Relaxed structures: Pnma ZrPtGe(001) on I4/mcm CoSn2(101)

4 cells of ZrPtGe(001) on 4 of CoSn2(101), with [120] along [13-1]; the film is strained by +2.3% and −3.9% in the plane and +0.8% along its normal. The learned potential PET-MAD placed the film on the substrate, for up to three pairs of terminations. DFT then relaxed up to 6 Å on each side of the interface, with the rest of the substrate held and the rest of the film rigid, and the same atoms of each slab alone.

The interface (24 Co, 24 Ge, 24 Pt, 48 Sn and 24 Zr atoms), relaxed in r2SCAN+rVV10:
144
Lattice="-2.3907 10.0261 0 -10.4141 0 0 0 0 35.84" pbc="T T F"
Sn -6.637 0.571 6.523
Sn -1.43 0.571 6.523
Sn -10.436 5.584 6.523
Sn -5.229 5.584 6.523
Sn -8.118 3.283 7.006
Sn -2.911 3.283 7.006
Sn -11.917 8.296 7.006
Sn -6.71 8.296 7.006
Co -9.228 0.824 7.08
Co -4.021 0.824 7.08
Co -7.82 5.837 7.08
Co -2.613 5.837 7.08
Sn -10.644 2.545 8.505
Sn -5.437 2.545 8.505
Sn -9.236 7.558 8.505
Sn -4.029 7.558 8.505
Co -9.311 4.798 8.982
Co -4.104 4.798 8.982
Co -7.903 9.812 8.982
Co -2.696 9.812 8.982
Sn -8.083 0.428 9.285
Sn -2.876 0.428 9.285
Sn -6.675 5.441 9.285
Sn -1.468 5.441 9.285
Sn -8.092 3.067 10.58
Sn -2.885 3.067 10.58
Sn -11.891 8.081 10.58
Sn -6.684 8.081 10.58
Co -10.703 3.729 10.977
Co -5.496 3.729 10.977
Co -9.295 8.742 10.977
Co -4.088 8.742 10.977
Sn -5.548 1.067 11.278
Sn -0.341 1.067 11.278
Sn -9.347 6.08 11.278
Sn -4.14 6.08 11.278
Sn -8.229 0.339 12.669
Sn -2.997 0.325 12.687
Sn -6.826 5.321 12.716
Sn -1.595 5.348 12.676
Co -6.883 2.67 13.003
Co -1.684 2.676 12.982
Co -10.693 7.704 12.973
Co -5.51 7.675 13.014
Sn -4.274 3.351 13.332
Sn -8.094 8.321 13.348
Sn -2.891 8.354 13.343
Sn -9.488 3.348 13.354
Sn -5.617 0.964 14.592
Sn -4.319 5.975 14.643
Sn -0.501 0.974 14.701
Sn -9.489 5.973 14.72
Co -3.067 1.633 15.011
Co -8.325 1.656 15.007
Co -1.65 6.673 14.985
Co -6.975 6.562 15.104
Sn -1.802 3.918 15.428
Sn -10.831 8.931 15.422
Sn -5.624 8.863 15.445
Sn -6.972 3.925 15.595
Sn -9.682 3.142 16.8
Sn -3.034 8.222 16.832
Co -3.138 5.644 16.866
Sn -8.282 8.215 16.887
Co -4.5 0.527 16.969
Sn -4.383 3.143 16.965
Co -9.867 0.476 17.096
Sn -7.107 1.024 17.115
Sn -11.04 6.123 17.322
Sn -2.029 1.049 17.385
Co -8.473 5.508 17.433
Sn -5.714 6.133 17.41
Pt -0.591 2.416 19.078
Pt -3.928 4.768 19.075
Pt -7.269 7.348 19.153
Pt -10.625 9.973 19.165
Ge -2.459 6.808 19.338
Ge -5.692 9.309 19.271
Ge -9.485 4.38 19.4
Ge -6.378 1.879 19.553
Zr -2.851 9.563 19.768
Zr -3.679 2.052 19.919
Zr -6.785 4.549 19.949
Zr -10.019 7.122 19.933
Zr -1.568 4.562 20.885
Zr -4.834 7.106 20.928
Zr -8.03 9.591 20.939
Zr -8.809 2.077 20.976
Ge -1.183 1.867 21.449
Ge -4.344 4.396 21.5
Ge -7.57 6.89 21.545
Ge -10.808 9.386 21.537
Pt -1.954 7.419 21.823
Pt -5.151 9.935 21.765
Pt -9.142 4.945 21.887
Pt -5.935 2.44 21.974
Pt -10.383 0.163 22.867
Pt -3.126 2.656 22.869
Pt -6.333 5.169 22.885
Pt -9.554 7.683 22.889
Ge -4.706 0.676 23.301
Ge -7.945 3.216 23.325
Ge -11.142 5.706 23.287
Ge -3.922 8.227 23.289
Zr -7.47 0.532 23.818
Zr -10.677 3.025 23.792
Zr -3.452 5.542 23.805
Zr -6.643 8.053 23.812
Zr -2.248 0.539 24.801
Zr -5.45 3.046 24.801
Zr -8.651 5.552 24.801
Zr -11.852 8.059 24.801
Ge -9.943 0.689 25.343
Ge -2.73 3.196 25.343
Ge -5.931 5.702 25.343
Ge -9.133 8.209 25.343
Pt -5.168 0.146 25.733
Pt -8.37 2.652 25.733
Pt -11.571 5.159 25.733
Pt -4.358 7.665 25.733
Pt -0.771 2.4 26.766
Pt -3.973 4.906 26.766
Pt -7.174 7.413 26.766
Pt -10.375 9.919 26.766
Ge -6.41 1.854 27.057
Ge -9.612 4.36 27.057
Ge -2.399 6.867 27.057
Ge -5.6 9.373 27.057
Zr -3.604 2.105 27.805
Zr -6.805 4.612 27.805
Zr -10.006 7.118 27.805
Zr -2.793 9.625 27.805
Zr -8.866 2.043 28.662
Zr -1.653 4.55 28.662
Zr -4.855 7.056 28.662
Zr -8.056 9.563 28.662
Ge -1.147 1.919 29.357
Pt -5.95 2.416 29.373
Ge -4.348 4.426 29.357
Pt -9.151 4.923 29.373
Ge -7.549 6.932 29.357
Pt -1.938 7.429 29.373
Ge -10.75 9.439 29.357
Pt -5.139 9.936 29.373

The strained slab of Pnma ZrPtGe(001) alone (24 Ge, 24 Pt and 24 Zr atoms), relaxed in r2SCAN+rVV10:
72
Lattice="-2.3907 10.0261 0 -10.4141 0 0 0 0 24" pbc="T T F"
Pt -0.756 2.435 6.945
Pt -3.957 4.941 6.945
Pt -7.159 7.448 6.945
Pt -10.359 9.954 6.945
Ge -6.353 1.94 6.972
Ge -9.554 4.447 6.972
Ge -2.341 6.953 6.972
Ge -5.543 9.46 6.972
Zr -3.634 2.102 7.63
Zr -6.835 4.608 7.63
Zr -10.037 7.115 7.63
Zr -2.824 9.621 7.63
Zr -8.798 2.143 8.559
Zr -1.585 4.649 8.559
Zr -4.786 7.156 8.559
Zr -7.987 9.662 8.559
Ge -1.201 1.893 9.255
Ge -4.402 4.4 9.255
Ge -7.603 6.906 9.255
Ge -10.804 9.413 9.255
Pt -5.971 2.442 9.525
Pt -9.173 4.948 9.525
Pt -1.96 7.455 9.525
Pt -5.161 9.961 9.525
Pt -10.384 0.174 10.558
Pt -3.171 2.68 10.558
Pt -6.373 5.187 10.558
Pt -9.574 7.693 10.558
Ge -4.748 0.715 10.985
Ge -7.95 3.221 10.985
Ge -11.151 5.728 10.985
Ge -3.938 8.234 10.985
Zr -7.474 0.557 11.505
Zr -10.675 3.063 11.505
Zr -3.462 5.57 11.505
Zr -6.663 8.076 11.505
Zr -2.261 0.562 12.491
Zr -5.463 3.068 12.491
Zr -8.664 5.575 12.491
Zr -11.865 8.082 12.491
Ge -9.956 0.712 13.033
Ge -2.743 3.218 13.033
Ge -5.944 5.725 13.033
Ge -9.146 8.232 13.033
Pt -5.181 0.169 13.423
Pt -8.383 2.675 13.423
Pt -11.584 5.182 13.423
Pt -4.371 7.688 13.423
Pt -0.784 2.422 14.456
Pt -3.986 4.929 14.456
Pt -7.187 7.435 14.456
Pt -10.388 9.942 14.456
Ge -6.423 1.877 14.748
Ge -9.625 4.383 14.748
Ge -2.412 6.89 14.748
Ge -5.613 9.396 14.748
Zr -3.617 2.128 15.496
Zr -6.818 4.635 15.496
Zr -10.019 7.141 15.496
Zr -2.807 9.648 15.496
Zr -8.879 2.066 16.352
Zr -1.667 4.573 16.352
Zr -4.868 7.079 16.352
Zr -8.069 9.586 16.352
Ge -1.16 1.942 17.047
Ge -4.361 4.449 17.047
Ge -7.562 6.955 17.047
Ge -10.764 9.461 17.047
Pt -5.963 2.439 17.063
Pt -9.164 4.945 17.063
Pt -1.951 7.452 17.063
Pt -5.152 9.959 17.063

The interface (24 Co, 24 Ge, 24 Pt, 48 Sn and 24 Zr atoms), relaxed in r2SCAN+rVV10:
144
Lattice="-2.3907 10.0261 0 -10.4141 0 0 0 0 38.4" pbc="T T F"
Sn -6.637 0.571 7.621
Sn -1.43 0.571 7.621
Sn -10.436 5.584 7.621
Sn -5.229 5.584 7.621
Sn -8.118 3.283 8.104
Sn -2.911 3.283 8.104
Sn -11.917 8.296 8.104
Sn -6.71 8.296 8.104
Co -9.228 0.824 8.179
Co -4.021 0.824 8.179
Co -7.82 5.837 8.179
Co -2.613 5.837 8.179
Sn -10.644 2.545 9.603
Sn -5.437 2.545 9.603
Sn -9.236 7.558 9.603
Sn -4.029 7.558 9.603
Co -9.311 4.798 10.081
Co -4.104 4.798 10.081
Co -7.903 9.812 10.081
Co -2.696 9.812 10.081
Sn -8.083 0.428 10.383
Sn -2.876 0.428 10.383
Sn -6.675 5.441 10.383
Sn -1.468 5.441 10.383
Sn -8.092 3.067 11.678
Sn -2.885 3.067 11.678
Sn -11.891 8.081 11.678
Sn -6.684 8.081 11.678
Co -10.703 3.729 12.075
Co -5.496 3.729 12.075
Co -9.295 8.742 12.075
Co -4.088 8.742 12.075
Sn -5.548 1.067 12.377
Sn -0.341 1.067 12.377
Sn -9.347 6.08 12.377
Sn -4.14 6.08 12.377
Sn -8.219 0.343 13.754
Sn -3.012 0.338 13.798
Sn -6.805 5.325 13.798
Sn -1.58 5.333 13.775
Co -6.884 2.662 14.112
Co -1.684 2.67 14.094
Co -10.664 7.7 14.073
Co -5.484 7.702 14.077
Sn -4.27 3.328 14.447
Sn -2.877 8.327 14.417
Sn -9.483 3.337 14.466
Sn -8.053 8.388 14.465
Sn -0.543 0.922 15.78
Sn -5.705 1.003 15.815
Sn -9.376 6.014 15.755
Sn -4.315 6.001 15.751
Co -8.324 1.634 16.09
Co -6.817 6.632 16.104
Co -1.624 6.593 16.066
Co -3.063 1.627 16.184
Sn -10.84 8.9 16.447
Sn -1.755 3.923 16.52
Sn -5.675 8.944 16.643
Sn -6.947 3.919 16.674
Sn -9.682 3.044 17.851
Co -3.194 5.62 17.926
Sn -3.023 8.25 17.953
Co -9.842 0.489 18.057
Co -4.592 0.621 18.056
Sn -4.24 3.282 18.145
Co -8.198 5.744 18.082
Sn -10.802 6.191 18.332
Sn -7.354 0.836 18.384
Sn -8.25 8.277 18.487
Sn -5.661 6.251 18.639
Sn -1.847 1.174 18.659
Pt -5.701 8.997 19.676
Pt -5.854 2.258 19.976
Pt -9.372 4.522 19.969
Pt -2.205 6.856 20.061
Pt -2.447 9.748 20.597
Pt -3.148 2.205 20.735
Pt -6.65 4.866 20.74
Pt -9.701 7.267 20.724
Ge -4.917 0.274 21.041
Ge -8.059 2.725 21.018
Zr -3.867 4.838 21.065
Ge -4.108 7.859 21.149
Ge -11.399 5.097 21.193
Zr -10.804 2.378 21.383
Zr -10.162 10.018 21.366
Zr -7.043 7.467 21.495
Zr -2.522 0.048 22.643
Zr -5.687 2.549 22.731
Zr -8.892 5.024 22.707
Zr -12.082 7.508 22.682
Ge -10.149 0.173 23.094
Ge -2.907 2.753 23.14
Ge -6.115 5.232 23.14
Ge -9.366 7.752 23.147
Pt -8.575 2.146 23.456
Pt -4.589 7.191 23.47
Pt -7.771 9.695 23.471
Pt -1.346 4.65 23.573
Pt -0.956 1.899 24.515
Pt -4.177 4.424 24.546
Pt -7.375 6.944 24.524
Pt -10.576 9.452 24.539
Ge -6.623 1.359 24.98
Ge -9.801 3.844 24.983
Ge -2.624 6.377 24.967
Ge -5.804 8.893 24.955
Zr -3.869 1.547 25.467
Zr -7.07 4.054 25.467
Zr -10.271 6.56 25.467
Zr -3.058 9.067 25.467
Zr -9.048 1.576 26.5
Zr -1.835 4.083 26.5
Zr -5.037 6.59 26.5
Zr -8.238 9.096 26.5
Ge -1.374 1.402 26.974
Ge -4.575 3.908 26.974
Ge -7.777 6.415 26.974
Ge -10.978 8.921 26.974
Pt -6.168 1.913 27.389
Pt -9.369 4.42 27.389
Pt -2.156 6.926 27.389
Pt -5.357 9.433 27.389
Pt -3.377 2.144 28.301
Pt -6.579 4.651 28.301
Pt -9.78 7.157 28.301
Pt -2.567 9.664 28.301
Ge -4.971 0.159 28.983
Ge -8.172 2.665 28.983
Ge -11.373 5.172 28.983
Ge -4.16 7.678 28.983
Zr -10.913 2.492 29.388
Zr -3.7 4.999 29.388
Zr -6.902 7.505 29.388
Zr -10.103 10.012 29.388
Zr -2.378 0.138 30.156
Zr -5.579 2.644 30.156
Zr -8.78 5.151 30.156
Zr -11.982 7.657 30.156
Ge -10.142 0.208 30.828
Ge -2.929 2.715 30.828
Ge -6.131 5.221 30.828
Ge -9.332 7.728 30.828

The strained slab of Pnma ZrPtGe(001) alone (24 Ge, 24 Pt and 24 Zr atoms), relaxed in r2SCAN+rVV10:
72
Lattice="-2.3907 10.0261 0 -10.4141 0 0 0 0 24" pbc="T T F"
Pt -1.927 7.05 6.598
Pt -9.416 4.565 6.659
Pt -5.211 9.686 6.654
Pt -5.455 2.792 6.779
Ge -7.925 2.648 7.107
Ge -1.374 4.743 7.096
Ge -5.082 0.373 7.156
Ge -4.23 7.549 7.157
Pt -2.761 2.33 7.298
Pt -6.809 5.112 7.364
Pt -9.707 7.255 7.43
Pt -2.457 9.69 7.444
Zr -10.615 2.393 8.04
Zr -3.942 4.955 7.955
Zr -6.942 7.699 8.036
Zr -10.11 10.001 8.007
Zr -12.031 7.499 9.126
Zr -2.425 0.095 9.171
Zr -8.916 5.125 9.173
Zr -5.699 2.552 9.282
Ge -2.86 2.827 9.709
Ge -6.098 5.355 9.727
Ge -10.056 0.266 9.781
Pt -1.278 4.774 9.849
Pt -4.472 7.331 9.841
Ge -9.251 7.846 9.766
Pt -8.423 2.285 9.881
Pt -7.66 9.854 9.858
Pt -0.944 1.97 11.081
Pt -4.164 4.468 11.074
Pt -7.334 7 11.099
Pt -10.538 9.48 11.086
Ge -9.797 3.899 11.488
Ge -2.592 6.407 11.485
Ge -5.775 8.926 11.487
Ge -6.593 1.381 11.558
Zr -3.847 1.587 12.009
Zr -7.048 4.094 12.009
Zr -10.249 6.6 12.009
Zr -3.036 9.107 12.009
Zr -9.026 1.616 13.042
Zr -1.813 4.123 13.042
Zr -5.014 6.63 13.042
Zr -8.216 9.136 13.042
Ge -1.352 1.442 13.516
Ge -4.553 3.948 13.516
Ge -7.754 6.455 13.516
Ge -10.956 8.961 13.516
Pt -6.146 1.953 13.931
Pt -9.347 4.46 13.931
Pt -2.134 6.966 13.931
Pt -5.335 9.473 13.931
Pt -3.355 2.184 14.843
Pt -6.557 4.691 14.843
Pt -9.758 7.197 14.843
Pt -2.545 9.704 14.843
Ge -4.949 0.199 15.525
Ge -8.15 2.705 15.525
Ge -11.351 5.212 15.525
Ge -4.138 7.718 15.525
Zr -7.69 0.026 15.93
Zr -10.891 2.532 15.93
Zr -3.678 5.039 15.93
Zr -6.88 7.545 15.93
Zr -2.356 0.178 16.698
Zr -5.557 2.684 16.698
Zr -8.758 5.191 16.698
Zr -11.96 7.697 16.698
Ge -10.12 0.248 17.37
Ge -2.907 2.755 17.37
Ge -6.109 5.261 17.37
Ge -9.31 7.768 17.37

The interface (24 Co, 24 Ge, 24 Pt, 48 Sn and 24 Zr atoms), relaxed in r2SCAN+rVV10:
144
Lattice="-2.3907 10.0261 0 -10.4141 0 0 0 0 38.4" pbc="T T F"
Sn -6.637 0.571 7.667
Sn -1.43 0.571 7.667
Sn -10.436 5.584 7.667
Sn -5.229 5.584 7.667
Co -9.228 0.824 8.225
Co -4.021 0.824 8.225
Sn -8.118 3.283 8.15
Sn -2.911 3.283 8.15
Co -7.82 5.837 8.225
Co -2.613 5.837 8.225
Sn -11.917 8.296 8.15
Sn -6.71 8.296 8.15
Sn -10.644 2.545 9.649
Sn -5.437 2.545 9.649
Sn -9.236 7.558 9.649
Sn -4.029 7.558 9.649
Co -9.311 4.798 10.127
Co -4.104 4.798 10.127
Co -7.903 9.812 10.127
Co -2.696 9.812 10.127
Sn -8.083 0.428 10.429
Sn -2.876 0.428 10.429
Sn -6.675 5.441 10.429
Sn -1.468 5.441 10.429
Sn -8.092 3.067 11.724
Sn -2.885 3.067 11.724
Sn -11.891 8.081 11.724
Sn -6.684 8.081 11.724
Co -10.703 3.729 12.121
Co -5.496 3.729 12.121
Co -9.295 8.742 12.121
Co -4.088 8.742 12.121
Sn -5.548 1.067 12.423
Sn -0.341 1.067 12.423
Sn -9.347 6.08 12.423
Sn -4.14 6.08 12.423
Sn -8.249 0.32 13.85
Sn -2.984 0.341 13.77
Sn -6.816 5.323 13.806
Sn -1.595 5.346 13.839
Co -1.682 2.704 14.13
Co -10.702 7.674 14.141
Co -5.446 7.699 14.104
Co -6.922 2.647 14.151
Sn -8.084 8.337 14.449
Sn -9.523 3.261 14.533
Sn -4.281 3.338 14.478
Sn -2.831 8.423 14.537
Sn -4.177 5.988 15.737
Sn -5.715 0.918 15.771
Sn -9.512 5.961 15.822
Co -3.097 1.599 16.013
Co -6.847 6.68 16.044
Sn -0.562 1.005 16.223
Co -8.328 1.576 16.243
Co -1.659 6.638 16.253
Sn -5.454 8.999 16.518
Sn -6.994 3.877 16.557
Sn -10.81 8.971 16.646
Sn -1.699 3.895 16.657
Sn -8.189 8.221 17.761
Sn -4.232 2.946 17.873
Co -4.641 0.458 18.085
Co -8.303 5.636 18.078
Sn -9.561 3.283 18.151
Co -3.182 5.478 18.245
Sn -5.725 6.046 18.21
Sn -2.957 8.148 18.211
Co -9.617 0.592 18.504
Sn -6.953 1.413 18.573
Sn -10.925 6.171 18.589
Sn -5.183 9.72 19.517
Ge -1.031 1.737 19.934
Ge -10.714 9.134 19.981
Ge -7.502 6.721 20.132
Ge -4.236 4.29 20.17
Zr -7.963 9.488 20.625
Zr -1.53 4.387 20.681
Zr -4.613 6.943 20.72
Zr -8.767 1.834 20.8
Zr -2.684 9.428 21.413
Zr -3.508 1.964 21.483
Zr -6.7 4.431 21.476
Zr -9.933 6.954 21.452
Ge -9.432 4.287 21.944
Ge -6.201 1.79 21.976
Ge -2.183 6.793 21.997
Ge -5.471 9.286 22.18
Pt -0.632 2.276 22.488
Pt -7.018 7.312 22.545
Pt -10.199 9.823 22.521
Pt -3.78 4.835 22.624
Pt -5.074 0.048 23.535
Pt -8.214 2.542 23.525
Pt -11.398 5.03 23.511
Pt -4.19 7.54 23.537
Ge -9.821 0.54 23.849
Ge -2.59 3.054 23.886
Ge -5.821 5.559 23.878
Ge -9.02 8.059 23.872
Zr -2.121 0.407 24.448
Zr -5.343 2.886 24.416
Zr -8.557 5.376 24.394
Zr -11.75 7.897 24.408
Zr -7.337 0.414 25.424
Zr -10.516 2.909 25.416
Zr -3.303 5.425 25.445
Zr -6.517 7.934 25.428
Ge -4.568 0.615 25.961
Ge -7.769 3.122 25.961
Ge -10.97 5.629 25.961
Ge -3.757 8.135 25.961
Pt -10.207 0.044 26.317
Pt -2.994 2.551 26.317
Pt -6.195 5.057 26.317
Pt -9.396 7.564 26.317
Pt -5.947 2.162 27.571
Pt -9.149 4.668 27.571
Pt -1.936 7.175 27.571
Pt -5.137 9.681 27.571
Ge -1.147 1.615 27.656
Ge -4.348 4.122 27.656
Ge -7.549 6.628 27.656
Ge -10.75 9.135 27.656
Zr -8.777 1.874 28.251
Zr -1.564 4.38 28.251
Zr -4.765 6.887 28.251
Zr -7.966 9.393 28.251
Zr -3.486 1.951 29.4
Zr -6.688 4.458 29.4
Zr -9.889 6.964 29.4
Zr -2.676 9.471 29.4
Pt -0.68 2.191 29.976
Pt -3.881 4.697 29.976
Pt -7.083 7.204 29.976
Pt -10.284 9.711 29.976
Ge -6.131 1.904 30.247
Ge -9.332 4.411 30.247
Ge -2.119 6.917 30.247
Ge -5.32 9.424 30.247
Pt -8.44 2.262 30.797
Pt -1.227 4.769 30.797
Pt -4.428 7.275 30.797
Pt -7.629 9.782 30.797

The strained slab of Pnma ZrPtGe(001) alone (24 Ge, 24 Pt and 24 Zr atoms), relaxed in r2SCAN+rVV10:
72
Lattice="-2.3907 10.0261 0 -10.4141 0 0 0 0 24" pbc="T T F"
Ge -1.044 1.762 6.702
Ge -4.245 4.268 6.703
Ge -7.446 6.775 6.702
Ge -10.647 9.281 6.702
Zr -8.784 1.861 7.277
Zr -1.571 4.367 7.277
Zr -4.772 6.874 7.277
Zr -7.973 9.38 7.277
Zr -3.451 2.009 8.116
Zr -6.654 4.516 8.116
Zr -9.854 7.022 8.116
Zr -2.641 9.528 8.116
Ge -6.214 1.818 8.395
Ge -9.417 4.323 8.403
Ge -2.203 6.83 8.4
Ge -5.404 9.336 8.401
Pt -0.569 2.369 9.181
Pt -3.77 4.876 9.181
Pt -6.971 7.382 9.18
Pt -10.172 9.89 9.18
Pt -5.001 0.086 10.065
Pt -8.202 2.592 10.065
Pt -11.403 5.099 10.064
Pt -4.19 7.605 10.065
Ge -9.795 0.6 10.487
Ge -2.582 3.106 10.487
Ge -5.783 5.613 10.487
Ge -8.984 8.12 10.487
Zr -2.154 0.389 10.898
Zr -5.356 2.895 10.897
Zr -8.556 5.403 10.899
Zr -11.757 7.909 10.898
Zr -7.31 0.452 12.014
Zr -10.511 2.958 12.014
Zr -3.298 5.464 12.014
Zr -6.499 7.971 12.014
Ge -4.556 0.652 12.53
Ge -7.757 3.158 12.53
Ge -10.958 5.665 12.53
Ge -3.745 8.171 12.53
Pt -10.194 0.081 12.886
Pt -2.982 2.587 12.886
Pt -6.183 5.094 12.886
Pt -9.384 7.6 12.886
Pt -5.935 2.198 14.14
Pt -9.136 4.704 14.14
Pt -1.924 7.211 14.14
Pt -5.125 9.717 14.14
Ge -1.135 1.652 14.225
Ge -4.336 4.158 14.225
Ge -7.537 6.665 14.225
Ge -10.738 9.171 14.225
Zr -8.765 1.91 14.82
Zr -1.552 4.417 14.82
Zr -4.753 6.923 14.82
Zr -7.954 9.43 14.82
Zr -3.474 1.988 15.969
Zr -6.676 4.494 15.969
Zr -9.877 7.001 15.969
Zr -2.664 9.507 15.969
Pt -0.668 2.227 16.544
Pt -3.869 4.734 16.544
Pt -7.071 7.24 16.544
Pt -10.272 9.747 16.544
Ge -6.119 1.941 16.816
Ge -9.32 4.447 16.816
Ge -2.107 6.954 16.816
Ge -5.308 9.46 16.816
Pt -8.428 2.298 17.365
Pt -1.215 4.805 17.365
Pt -4.416 7.311 17.365
Pt -7.617 9.818 17.365
